Relaxed structures from a DFT study of Si on Ca's site paired with one Ca vacancy in CaSi (Cmcm)

They can include metastable forms and reference structures, such as a clean host or a free molecule. Learned potentials proposed many of the starting structures, and made any amorphous part.

A periodic cell (Ca46Si49), relaxed in r2SCAN:
95
Lattice="-9.0873 -10.6957 0 9.0873 -10.6957 0 -9.0873 0 11.703" pbc="T T T"
Ca -2.29 -4.049 0.8
Ca -0.053 -9.17 0.917
Ca -4.466 -9.121 0.852
Ca 0 -19.92 0.978
Si -4.523 -16.77 1.004
Si -0.028 -16.77 0.999
Ca -2.271 -14.573 1.011
Ca 2.219 -14.533 1.001
Si -2.268 -11.502 1.001
Si -6.806 -11.411 0.976
Si 2.266 -11.396 0.97
Si 6.819 -11.447 0.964
Ca 4.551 -9.212 0.981
Si -4.734 -6.105 0.974
Si 0.07 -6.056 0.963
Ca 2.312 -3.847 0.981
Ca -2.28 -6.822 2.846
Si -2.267 -20.675 2.927
Ca -9.088 -12.18 2.915
Ca -4.543 -12.169 2.934
Ca 0.005 -12.172 2.938
Ca 4.551 -12.17 2.911
Si -2.272 -9.978 2.906
Si -6.814 -9.948 2.92
Si 2.278 -9.938 2.927
Ca -6.83 -6.847 2.942
Ca 2.279 -6.827 2.928
Si -4.532 -4.569 2.895
Si 0.012 -4.603 2.899
Ca -2.269 -17.514 2.99
Si -4.546 -15.302 2.959
Si 0.002 -15.302 2.95
Si -4.515 -6.076 4.834
Si -0.02 -6.076 4.841
Ca -2.273 -3.869 4.826
Ca -4.481 -19.861 4.941
Si -4.58 -16.761 4.899
Si 0.048 -16.755 4.894
Ca -6.832 -14.553 4.888
Si -11.357 -11.462 4.862
Si -6.822 -11.406 4.877
Si -2.271 -11.434 4.876
Si 2.283 -11.4 4.88
Ca -9.144 -9.171 4.931
Ca -4.539 -9.212 4.851
Ca -0.001 -9.219 4.868
Ca -6.777 -3.853 4.861
Ca -2.269 -14.678 4.993
Ca -6.87 -17.526 6.811
Si -9.125 -15.326 6.807
Si -4.613 -15.288 6.846
Ca -9.087 -12.167 6.82
Ca -4.536 -12.198 6.847
Ca 0 -12.202 6.838
Si -11.358 -10.069 6.85
Si -2.268 -9.973 6.826
Si -6.835 -9.938 6.829
Si 2.302 -9.938 6.839
Ca -6.765 -6.817 6.82
Ca -2.272 -6.837 6.8
Si -8.992 -4.616 6.841
Si -4.509 -4.628 6.8
Ca -4.541 -1.473 6.82
Si -9.133 -16.778 8.775
Si -4.807 -16.744 8.787
Ca -2.284 -14.994 8.822
Ca -11.357 -14.59 8.774
Ca -6.91 -14.525 8.756
Si -11.357 -11.564 8.765
Si -2.269 -11.458 8.778
Si -6.83 -11.395 8.777
Ca -4.535 -9.22 8.771
Ca -0.003 -9.229 8.775
Ca -13.471 -9.056 8.847
Ca -9.232 -9.087 8.784
Si -4.51 -6.079 8.771
Si -8.893 -6.027 8.78
Ca -6.729 -3.837 8.773
Si -6.8 -0.714 8.77
Ca -11.357 -17.533 10.743
Ca -6.853 -17.543 10.731
Si -9.12 -15.323 10.74
Si -4.739 -15.247 10.726
Ca -13.628 -12.174 10.728
Ca -9.075 -12.179 10.726
Ca -4.543 -12.165 10.715
Si -11.335 -10.138 10.718
Si -15.886 -9.963 10.719
Si -2.269 -9.974 10.724
Si -6.834 -9.93 10.719
Ca -6.764 -6.814 10.729
Si -12.382 -6.603 10.698
Si -8.96 -4.606 10.719
Si -4.502 -4.631 10.741
Ca -9.085 -1.51 10.714

A periodic cell (Ca46Si49), relaxed in r2SCAN:
95
Lattice="-9.0873 -10.6957 0 9.0873 -10.6957 0 -9.0873 0 11.703" pbc="T T T"
Ca 2.255 -14.57 0.905
Si 2.26 -11.415 0.943
Ca -4.494 -9.18 0.918
Ca -0.072 -9.174 0.93
Ca -2.244 -3.951 0.926
Ca 0.001 -19.915 0.966
Si -4.541 -16.772 1.001
Si -0.034 -16.795 0.965
Ca -2.284 -14.579 0.984
Si -2.272 -11.502 0.995
Si 6.803 -11.463 0.959
Si -6.811 -11.416 0.97
Ca 4.542 -9.229 0.974
Si -4.606 -6.097 0.973
Si 0.039 -6.051 0.99
Ca 2.288 -3.865 0.997
Si -2.274 -20.681 2.915
Ca -2.284 -17.538 2.947
Si 0 -15.32 2.905
Ca -9.085 -12.181 2.929
Ca -4.551 -12.186 2.95
Ca 0 -12.176 2.917
Ca 4.537 -12.182 2.899
Si -6.808 -9.976 2.928
Si -2.277 -9.989 2.918
Si 2.26 -9.976 2.907
Ca -6.822 -6.838 2.89
Ca -2.285 -6.827 2.864
Ca 2.271 -6.836 2.948
Si -4.565 -4.599 2.892
Si 0.017 -4.609 2.946
Si -4.551 -15.322 2.969
Si -4.555 -6.069 4.838
Ca -4.552 -19.912 4.886
Si -4.549 -16.824 4.903
Si 0.011 -16.762 4.868
Ca -2.254 -14.549 4.882
Si -11.355 -11.438 4.878
Si -6.816 -11.415 4.904
Si -2.287 -11.431 4.887
Si 2.267 -11.412 4.879
Ca -9.092 -9.22 4.872
Ca -4.547 -9.219 4.868
Ca 0.001 -9.208 4.876
Si -0.016 -6.094 4.876
Ca -6.815 -3.853 4.851
Ca -2.279 -3.87 4.864
Ca -6.808 -14.569 4.953
Ca -2.216 -17.534 6.833
Si -9.156 -15.347 6.817
Si -4.371 -15.291 6.845
Ca 0.004 -12.162 6.829
Si -11.351 -9.997 6.834
Si -2.284 -9.971 6.826
Si -6.832 -9.87 6.801
Si 2.278 -9.923 6.837
Ca -6.818 -6.812 6.816
Ca -2.309 -6.842 6.81
Si -9.039 -4.594 6.819
Si -4.559 -4.621 6.807
Ca -4.554 -1.48 6.82
Ca -9.028 -12.221 6.881
Ca -6.791 -17.358 6.972
Ca -4.633 -12.267 6.952
Si -9.192 -16.784 8.774
Si -4.379 -16.82 8.798
Si -5.889 -14.815 8.783
Ca -11.388 -14.596 8.764
Ca -2.242 -14.627 8.829
Si -11.352 -11.51 8.754
Si -2.28 -11.435 8.776
Si -6.857 -11.24 8.78
Ca -13.571 -9.208 8.817
Ca -9.166 -9.158 8.83
Ca -4.548 -9.215 8.779
Ca -0.008 -9.194 8.779
Si -4.566 -6.073 8.772
Si -9.034 -6.042 8.767
Ca -6.796 -3.853 8.776
Si -6.809 -0.705 8.775
Ca -6.814 -17.351 10.597
Ca -4.63 -12.289 10.602
Ca -11.397 -17.544 10.73
Si -9.169 -15.344 10.728
Si -4.383 -15.331 10.728
Ca -13.641 -12.184 10.73
Ca -9.036 -12.223 10.672
Si -11.355 -10.097 10.726
Si -2.281 -9.986 10.731
Si -15.891 -9.927 10.722
Ca -6.803 -6.8 10.741
Si -9.014 -4.617 10.73
Si -4.545 -4.623 10.737
Ca -9.079 -1.487 10.724
Si -6.842 -9.866 10.759

A periodic cell (Ca46Si49), relaxed in r2SCAN:
95
Lattice="-9.0873 -10.6957 0 9.0873 -10.6957 0 -9.0873 0 11.703" pbc="T T T"
Ca -4.454 -9.126 0.848
Ca -2.295 -4.036 0.828
Ca -0.059 -9.172 0.918
Ca -0.003 -19.928 0.97
Si -4.527 -16.772 0.993
Si -0.046 -16.799 0.981
Ca -2.268 -14.581 0.983
Ca 2.217 -14.556 0.966
Si -2.255 -11.524 0.999
Si 6.81 -11.471 0.962
Si -6.803 -11.422 0.973
Si 2.264 -11.397 0.965
Ca 4.555 -9.218 0.979
Si -4.715 -6.103 0.955
Si 0.071 -6.048 0.983
Ca 2.31 -3.856 0.99
Ca -2.279 -6.825 2.847
Si -2.266 -20.678 2.92
Ca -2.271 -17.54 2.948
Si -0.009 -15.327 2.931
Ca -9.088 -12.185 2.923
Ca -4.539 -12.175 2.932
Ca 0.005 -12.173 2.927
Ca 4.553 -12.177 2.913
Si -6.8 -9.963 2.913
Si -2.27 -9.979 2.895
Si 2.269 -9.955 2.922
Ca -6.832 -6.844 2.918
Ca 2.28 -6.827 2.936
Si -4.537 -4.569 2.897
Si 0.017 -4.604 2.924
Si -4.531 -15.323 2.961
Ca -4.535 -9.207 4.85
Si -4.535 -6.071 4.831
Ca -4.536 -19.907 4.901
Si -4.521 -16.794 4.908
Si 0.001 -16.769 4.894
Ca -6.801 -14.567 4.936
Ca -2.263 -14.556 4.909
Si -11.346 -11.418 4.892
Si -6.809 -11.405 4.882
Si -2.278 -11.417 4.871
Si 2.275 -11.407 4.885
Ca -9.086 -9.218 4.882
Ca -0.002 -9.212 4.87
Si -0.016 -6.089 4.854
Ca -6.802 -3.855 4.853
Ca -2.271 -3.862 4.852
Si -9.125 -15.342 6.809
Si -4.479 -15.296 6.826
Ca 0 -12.174 6.834
Si -2.276 -9.978 6.83
Si -6.814 -9.891 6.805
Si 2.285 -9.929 6.841
Ca -6.803 -6.815 6.816
Ca -2.287 -6.833 6.803
Si -9.053 -4.598 6.835
Si -4.545 -4.621 6.799
Ca -4.541 -1.468 6.825
Ca -2.253 -17.519 6.894
Ca -6.842 -17.442 6.874
Ca -9.014 -12.219 6.87
Ca -4.592 -12.214 6.881
Si -11.347 -9.978 6.856
Si -11.331 -11.528 8.743
Si -9.16 -16.777 8.772
Si -4.701 -16.757 8.774
Ca -11.37 -14.594 8.761
Si -2.283 -11.467 8.78
Si -6.819 -11.296 8.776
Ca -9.138 -9.17 8.83
Ca -4.532 -9.209 8.772
Ca -0.008 -9.21 8.778
Si -4.542 -6.075 8.766
Si -9.005 -6.049 8.774
Ca -6.777 -3.849 8.772
Si -6.805 -0.712 8.771
Ca -2.271 -14.737 8.906
Ca -13.543 -9.104 8.9
Ca -11.377 -17.54 10.727
Ca -6.843 -17.462 10.673
Si -9.139 -15.351 10.735
Si -4.705 -15.27 10.704
Ca -13.626 -12.178 10.723
Ca -9.008 -12.236 10.672
Ca -4.603 -12.186 10.685
Si -11.317 -10.154 10.722
Si -15.893 -9.959 10.726
Si -2.277 -9.993 10.727
Si -6.822 -9.884 10.748
Ca -6.785 -6.797 10.739
Si -12.285 -6.579 10.72
Si -8.981 -4.61 10.73
Si -4.52 -4.625 10.73
Ca -9.078 -1.504 10.723

A periodic cell (Ca46Si49), relaxed in r2SCAN:
95
Lattice="-9.0873 -10.6957 0 9.0873 -10.6957 0 -9.0873 0 11.703" pbc="T T T"
Ca -0.086 -9.115 0.848
Ca -2.249 -4.036 0.832
Ca -4.492 -9.166 0.927
Ca -0.008 -19.906 0.98
Si -4.514 -16.772 0.968
Si -0.021 -16.77 1
Ca -2.271 -14.562 0.992
Ca 2.235 -14.553 0.996
Si -2.279 -11.49 1.006
Si -6.811 -11.4 0.973
Si 2.26 -11.418 0.98
Si 6.812 -11.441 0.965
Ca 4.544 -9.223 0.969
Si -4.617 -6.052 0.996
Si 0.17 -6.102 0.952
Ca 2.319 -3.853 0.977
Si -2.266 -20.649 2.923
Si -4.539 -15.324 2.933
Ca -9.097 -12.169 2.915
Ca -4.549 -12.162 2.933
Ca -0.007 -12.166 2.936
Ca 4.547 -12.178 2.923
Si -6.814 -9.958 2.932
Si -2.284 -9.951 2.906
Si 2.259 -9.96 2.921
Ca -2.266 -6.817 2.869
Ca 2.284 -6.846 2.918
Si -4.547 -4.585 2.919
Si -0.005 -4.571 2.894
Ca -2.275 -17.525 2.954
Si -0.022 -15.302 2.955
Ca -6.829 -6.815 2.967
Ca -6.83 -14.563 4.85
Si -4.504 -6.051 4.848
Si 0.003 -6.075 4.836
Ca -2.249 -3.853 4.844
Ca -4.548 -19.912 4.884
Si -4.559 -16.774 4.896
Si -0.055 -16.748 4.905
Ca -2.302 -14.548 4.905
Si -6.821 -11.465 4.862
Si -11.35 -11.39 4.883
Si -2.287 -11.388 4.87
Si 2.268 -11.438 4.879
Ca -4.613 -9.162 4.922
Ca -0.002 -9.209 4.855
Ca -9.026 -9.157 4.95
Ca -6.829 -3.976 4.967
Ca -6.828 -17.531 6.827
Si -9.075 -15.324 6.803
Si -4.585 -15.304 6.839
Ca -9.09 -12.173 6.82
Ca -4.544 -12.18 6.836
Ca -0.02 -12.184 6.839
Si -6.83 -10.052 6.845
Si 2.274 -9.963 6.827
Si -2.296 -9.947 6.833
Ca -2.253 -6.812 6.803
Si -9.173 -4.561 6.834
Si -4.469 -4.625 6.81
Ca -4.539 -1.49 6.817
Ca -2.285 -17.503 6.894
Si -11.344 -9.953 6.853
Si -11.358 -11.495 8.747
Ca -4.61 -9.174 8.734
Si -8.856 -6.088 8.719
Ca -6.751 -3.934 8.684
Si -9.094 -16.777 8.772
Si -4.623 -16.755 8.777
Ca -11.334 -14.566 8.761
Ca -6.852 -14.566 8.786
Si -6.825 -11.483 8.795
Si -2.287 -11.436 8.784
Ca -13.577 -9.173 8.825
Ca -0.006 -9.217 8.772
Si -4.476 -6.053 8.777
Si -6.81 -0.731 8.774
Ca -2.264 -14.735 8.908
Ca -9.109 -9.114 8.853
Ca -11.359 -17.53 10.722
Ca -6.846 -17.507 10.741
Si -9.117 -15.326 10.737
Si -4.642 -15.32 10.737
Ca -13.643 -12.181 10.724
Ca -9.095 -12.179 10.733
Ca -4.549 -12.202 10.728
Si -11.376 -10.111 10.721
Si -6.823 -9.99 10.721
Si -2.284 -9.962 10.721
Si -15.895 -9.945 10.721
Ca -6.79 -6.839 10.69
Si -10.385 -6.589 10.67
Si -8.923 -4.575 10.693
Si -4.501 -4.607 10.723
Ca -9.086 -1.466 10.719

A periodic cell (Ca46Si49), relaxed in r2SCAN:
95
Lattice="-9.0873 -10.6957 0 9.0873 -10.6957 0 -9.0873 0 11.703" pbc="T T T"
Ca -4.458 -9.17 0.91
Ca -0.084 -9.17 0.91
Ca -2.27 -3.962 0.893
Ca 0.002 -19.909 0.979
Si -4.541 -16.778 0.987
Si -0.001 -16.778 0.987
Ca -2.271 -14.582 0.996
Ca 2.256 -14.552 0.962
Si -2.271 -11.541 1.019
Si -6.801 -11.396 0.973
Si 2.26 -11.396 0.973
Si 6.817 -11.43 0.963
Ca 4.544 -9.213 0.979
Si -4.567 -6.052 0.969
Si 0.026 -6.051 0.969
Ca 2.291 -3.857 0.961
Si -2.271 -20.688 2.933
Si -4.555 -15.305 2.936
Si 0.014 -15.305 2.936
Ca -9.083 -12.182 2.91
Ca -4.545 -12.181 2.937
Ca 0.004 -12.181 2.938
Ca 4.542 -12.182 2.91
Si -2.271 -9.992 2.914
Si -6.814 -9.934 2.924
Si 2.273 -9.934 2.924
Ca -6.815 -6.828 2.925
Ca -2.271 -6.818 2.874
Ca 2.274 -6.827 2.925
Si -4.556 -4.609 2.914
Si 0.015 -4.609 2.914
Ca -2.271 -17.514 2.975
Si -11.358 -11.544 4.827
Ca -4.458 -19.867 4.937
Si -4.565 -16.748 4.881
Si 0.024 -16.749 4.882
Ca -6.83 -14.553 4.888
Si -6.826 -11.396 4.874
Si -2.271 -11.429 4.885
Si 2.285 -11.396 4.874
Ca -9.171 -9.171 4.937
Ca -4.543 -9.213 4.869
Ca 0.002 -9.213 4.868
Si -4.541 -6.083 4.862
Si 0 -6.083 4.862
Ca -6.798 -3.857 4.888
Ca -2.27 -3.887 4.853
Ca -2.271 -14.658 4.956
Ca -6.779 -17.519 6.829
Si -9.103 -15.331 6.821
Si -4.605 -15.272 6.814
Ca -9.091 -12.186 6.816
Ca -4.553 -12.171 6.825
Ca 0.011 -12.171 6.825
Si -11.358 -10.126 6.809
Si -2.271 -9.96 6.83
Si -6.843 -9.939 6.831
Si 2.302 -9.939 6.831
Ca -6.849 -6.823 6.829
Ca -2.27 -6.834 6.815
Si -9.024 -4.577 6.814
Si -4.525 -4.635 6.82
Ca -4.537 -1.491 6.815
Si -9.059 -16.792 8.776
Si -4.405 -16.745 8.777
Ca -11.358 -14.596 8.776
Ca -2.271 -14.64 8.777
Ca -6.836 -14.538 8.776
Si -11.358 -11.577 8.775
Si -6.833 -11.407 8.775
Si -2.271 -11.432 8.775
Ca -13.469 -9.179 8.774
Ca -9.247 -9.179 8.774
Ca -4.552 -9.215 8.775
Ca 0.01 -9.215 8.775
Si -11.358 -7.133 8.781
Si -4.569 -6.096 8.776
Si -9.224 -6.05 8.777
Ca -6.792 -3.842 8.776
Si -6.796 -0.711 8.775
Ca -11.358 -17.529 10.736
Ca -6.78 -17.518 10.723
Si -9.103 -15.33 10.732
Si -4.606 -15.271 10.739
Ca -13.624 -12.185 10.734
Ca -9.092 -12.185 10.734
Ca -4.553 -12.171 10.726
Si -11.358 -10.122 10.739
Si -2.271 -9.96 10.721
Si -15.872 -9.939 10.719
Si -6.843 -9.939 10.719
Ca -6.849 -6.823 10.723
Si -9.022 -4.575 10.739
Si -4.525 -4.634 10.731
Ca -9.075 -1.475 10.726

A periodic cell (Ca46Si49), relaxed in r2SCAN:
95
Lattice="-9.0873 -10.6957 0 9.0873 -10.6957 0 -9.0873 0 11.703" pbc="T T T"
Ca -4.462 -9.126 0.847
Ca -0.077 -9.148 0.816
Ca -2.296 -4.03 0.849
Ca 0.002 -19.917 0.985
Si -4.536 -16.793 0.983
Si -0.03 -16.775 0.978
Ca -2.274 -14.581 0.988
Ca 2.218 -14.543 0.996
Si -2.28 -11.523 0.987
Si -6.806 -11.415 0.985
Si 2.273 -11.419 0.96
Si 6.823 -11.443 0.974
Ca 4.552 -9.216 0.967
Si -4.728 -6.095 0.986
Si 0.063 -6.034 0.969
Ca 2.314 -3.861 0.986
Si -2.267 -20.666 2.933
Si -0.014 -15.331 2.948
Ca -9.089 -12.184 2.932
Ca -4.535 -12.183 2.924
Ca 0 -12.165 2.906
Ca 4.55 -12.185 2.909
Si -6.801 -9.96 2.926
Si -2.269 -9.969 2.871
Si 2.267 -9.948 2.898
Ca -6.839 -6.846 2.945
Ca -2.279 -6.818 2.853
Ca 2.277 -6.832 2.918
Si -4.542 -4.578 2.917
Si 0.015 -4.601 2.916
Ca -2.271 -17.531 2.958
Si -4.534 -15.339 2.954
Ca 0.001 -9.204 4.845
Ca -4.537 -19.9 4.904
Si -4.518 -16.793 4.922
Si -0.005 -16.764 4.921
Ca -6.8 -14.561 4.893
Ca -2.269 -14.568 4.911
Si -11.37 -11.428 4.884
Si -6.797 -11.438 4.87
Si -2.265 -11.397 4.852
Si 2.27 -11.405 4.86
Ca -9.085 -9.224 4.927
Ca -4.533 -9.205 4.852
Si -4.545 -6.092 4.851
Si -0.002 -6.07 4.856
Ca -6.809 -3.865 4.868
Ca -2.275 -3.861 4.852
Ca -6.834 -17.532 6.821
Si -9.098 -15.301 6.814
Si -4.525 -15.282 6.846
Ca -4.503 -12.184 6.834
Ca -0.001 -12.166 6.815
Si -11.39 -9.998 6.847
Si -6.759 -9.985 6.811
Si -2.249 -9.96 6.821
Si 2.271 -9.95 6.828
Ca -2.272 -6.822 6.806
Si -4.548 -4.638 6.805
Si -9.073 -4.545 6.829
Ca -4.565 -1.481 6.815
Ca -9.082 -12.072 6.888
Ca -6.869 -6.87 6.88
Ca -11.282 -6.892 6.996
Si -11.421 -11.514 8.744
Si -9.116 -16.762 8.773
Si -4.713 -16.794 8.777
Ca -11.369 -14.566 8.764
Ca -6.855 -14.53 8.755
Si -6.752 -11.416 8.77
Si -2.242 -11.441 8.779
Ca -4.515 -9.23 8.769
Ca 0.003 -9.212 8.775
Si -4.546 -6.094 8.768
Si -9.019 -5.955 8.793
Ca -6.773 -3.851 8.776
Si -6.823 -0.716 8.767
Ca -2.293 -14.724 8.914
Ca -13.563 -9.138 8.888
Ca -9.073 -12.088 10.648
Ca -11.357 -17.526 10.726
Ca -6.833 -17.53 10.728
Si -9.113 -15.3 10.726
Si -4.7 -15.261 10.734
Ca -13.654 -12.194 10.723
Ca -4.523 -12.166 10.724
Si -11.376 -10.145 10.713
Si -15.905 -9.97 10.728
Si -6.776 -9.971 10.719
Si -2.251 -9.971 10.728
Ca -6.85 -6.852 10.684
Si -12.317 -6.595 10.738
Si -4.523 -4.644 10.732
Ca -9.077 -1.49 10.736
Si -8.988 -4.548 10.751

A periodic cell (Ca46Si49), relaxed in r2SCAN:
95
Lattice="-9.0873 -10.6957 0 9.0873 -10.6957 0 -9.0873 0 11.703" pbc="T T T"
Ca -2.271 -4.024 0.85
Ca -4.482 -9.19 0.921
Ca -0.06 -9.19 0.921
Ca 0.004 -19.913 0.973
Si -4.533 -16.778 0.981
Si -0.009 -16.777 0.98
Ca -2.271 -14.582 0.988
Ca 2.27 -14.553 0.971
Si -2.271 -11.518 1.001
Si -6.816 -11.428 0.965
Si 2.274 -11.428 0.965
Si 6.816 -11.435 0.96
Ca 4.541 -9.217 0.973
Si -4.652 -6.077 0.99
Si 0.109 -6.077 0.99
Ca 2.275 -3.857 0.971
Si -2.271 -20.667 2.919
Ca -2.271 -17.526 2.946
Si -4.547 -15.322 2.94
Si 0.004 -15.322 2.939
Ca -9.092 -12.181 2.911
Ca -4.549 -12.183 2.933
Ca 0.007 -12.183 2.933
Ca 4.55 -12.181 2.911
Si -6.809 -9.965 2.918
Si -2.271 -9.982 2.907
Si 2.266 -9.965 2.918
Ca -6.83 -6.843 2.924
Ca -2.271 -6.824 2.866
Ca 2.287 -6.843 2.924
Si -4.544 -4.606 2.909
Si 0.002 -4.606 2.909
Ca -4.538 -19.908 4.889
Si -4.541 -16.791 4.889
Si -0.001 -16.791 4.889
Ca -6.813 -14.558 4.884
Ca -2.271 -14.568 4.914
Si -11.358 -11.415 4.881
Si -6.808 -11.429 4.88
Si -2.271 -11.4 4.882
Si 2.266 -11.429 4.88
Ca -9.091 -9.213 4.889
Ca -4.55 -9.21 4.865
Ca 0.008 -9.21 4.865
Si -4.549 -6.076 4.857
Si 0.007 -6.076 4.857
Ca -6.816 -3.862 4.884
Ca -2.271 -3.868 4.852
Ca -6.805 -17.533 6.827
Si -9.093 -15.314 6.814
Si -4.585 -15.307 6.811
Ca -9.082 -12.177 6.823
Si -11.358 -9.961 6.846
Si -6.819 -9.962 6.833
Si 2.276 -9.962 6.833
Si -2.271 -9.893 6.804
Ca -6.824 -6.837 6.827
Ca -2.271 -6.814 6.805
Si -9.045 -4.611 6.812
Si -4.537 -4.618 6.814
Ca -4.547 -1.482 6.823
Ca -2.271 -17.414 6.941
Ca -4.487 -12.197 6.866
Ca -0.055 -12.197 6.866
Si -11.358 -11.51 8.75
Si -9.079 -16.777 8.77
Si -4.523 -16.741 8.763
Ca -11.358 -14.577 8.767
Ca -6.825 -14.555 8.767
Si -6.808 -11.43 8.776
Si -2.271 -11.317 8.774
Ca -13.56 -9.179 8.83
Ca -9.156 -9.179 8.83
Ca -4.551 -9.204 8.774
Ca 0.009 -9.204 8.775
Si -4.55 -6.081 8.77
Si -9.106 -6.045 8.763
Ca -6.804 -3.86 8.767
Si -6.821 -0.734 8.776
Si -11.359 -6.034 10.195
Ca -11.358 -17.516 10.733
Ca -6.815 -17.523 10.725
Si -9.083 -15.316 10.729
Si -4.516 -15.342 10.734
Ca -13.64 -12.193 10.726
Ca -9.077 -12.193 10.725
Ca -4.488 -12.204 10.684
Si -11.358 -10.122 10.728
Si -15.894 -9.96 10.722
Si -6.822 -9.96 10.722
Si -2.271 -9.907 10.747
Ca -6.815 -6.827 10.725
Si -9.114 -4.647 10.734
Si -4.547 -4.62 10.729
Ca -9.141 -1.508 10.684

A periodic cell (Ca46Si49), relaxed in r2SCAN:
95
Lattice="-9.0873 -10.6957 0 9.0873 -10.6957 0 -9.0873 0 11.703" pbc="T T T"
Si -2.268 -4.661 0.444
Ca -4.485 -9.186 0.931
Ca -0.05 -9.186 0.931
Ca 0.014 -19.893 0.972
Si -4.543 -16.77 0.975
Si 0.008 -16.77 0.975
Ca -2.268 -14.57 0.979
Ca 2.275 -14.563 0.972
Si -2.268 -11.483 0.994
Si -6.819 -11.431 0.969
Si 2.284 -11.43 0.969
Si 6.82 -11.269 0.974
Ca 4.538 -9.197 0.972
Si -4.513 -6.048 0.981
Si -0.023 -6.048 0.981
Ca 2.276 -3.867 0.971
Ca -2.268 -6.671 2.799
Ca -2.268 -17.503 2.937
Si -4.529 -15.308 2.93
Si -0.006 -15.308 2.93
Ca -9.143 -12.2 2.871
Ca -4.543 -12.173 2.922
Ca 0.007 -12.173 2.922
Ca 4.608 -12.2 2.871
Si -6.81 -9.962 2.915
Si -2.268 -9.955 2.909
Si 2.275 -9.962 2.915
Ca -6.814 -6.838 2.921
Ca 2.279 -6.838 2.921
Si -4.648 -4.618 2.939
Si 0.113 -4.618 2.939
Si -2.268 -20.568 2.951
Ca -2.268 -3.871 4.816
Ca -4.545 -19.903 4.882
Si -4.543 -16.764 4.889
Si 0.008 -16.764 4.889
Ca -2.268 -14.56 4.896
Ca -6.796 -14.547 4.874
Si -11.355 -11.409 4.857
Si -6.817 -11.425 4.868
Si -2.268 -11.419 4.868
Si 2.282 -11.425 4.868
Ca -9.077 -9.207 4.882
Ca -4.534 -9.209 4.861
Ca -0.002 -9.209 4.861
Si -4.54 -6.089 4.859
Si 0.005 -6.089 4.859
Ca -6.826 -3.851 4.874
Ca -6.81 -17.528 6.833
Si -9.077 -15.314 6.807
Si -4.537 -15.295 6.839
Ca -9.076 -12.18 6.815
Ca -4.535 -12.178 6.839
Ca 0 -12.178 6.839
Si -11.355 -9.991 6.832
Si -6.818 -9.961 6.83
Si -2.268 -9.976 6.831
Si 2.283 -9.961 6.83
Ca -6.813 -6.832 6.833
Ca -2.268 -6.827 6.801
Si -9.086 -4.599 6.839
Si -4.546 -4.618 6.807
Ca -4.546 -1.484 6.815
Ca -2.268 -17.517 6.864
Si -9.089 -16.772 8.764
Si -4.581 -16.779 8.762
Ca -11.355 -14.577 8.754
Ca -6.802 -14.553 8.777
Si -11.355 -11.497 8.754
Si -6.807 -11.428 8.783
Si -2.268 -11.429 8.795
Ca -13.571 -9.193 8.816
Ca -9.139 -9.193 8.815
Ca -4.544 -9.213 8.772
Ca 0.008 -9.213 8.772
Si -9.041 -6.083 8.762
Si -4.533 -6.076 8.764
Ca -6.821 -3.857 8.777
Si -6.815 -0.732 8.783
Ca -2.268 -14.672 8.892
Ca -11.355 -17.509 10.717
Ca -6.822 -17.531 10.717
Si -9.076 -15.309 10.719
Si -4.52 -15.345 10.714
Ca -13.635 -12.186 10.724
Ca -9.075 -12.186 10.724
Si -11.355 -10.073 10.724
Si -15.892 -9.96 10.726
Si -6.818 -9.96 10.726
Si -2.268 -9.881 10.699
Ca -6.801 -6.835 10.717
Si -9.102 -4.649 10.714
Si -4.546 -4.614 10.719
Ca -4.47 -12.211 10.78
Ca -9.153 -1.515 10.78
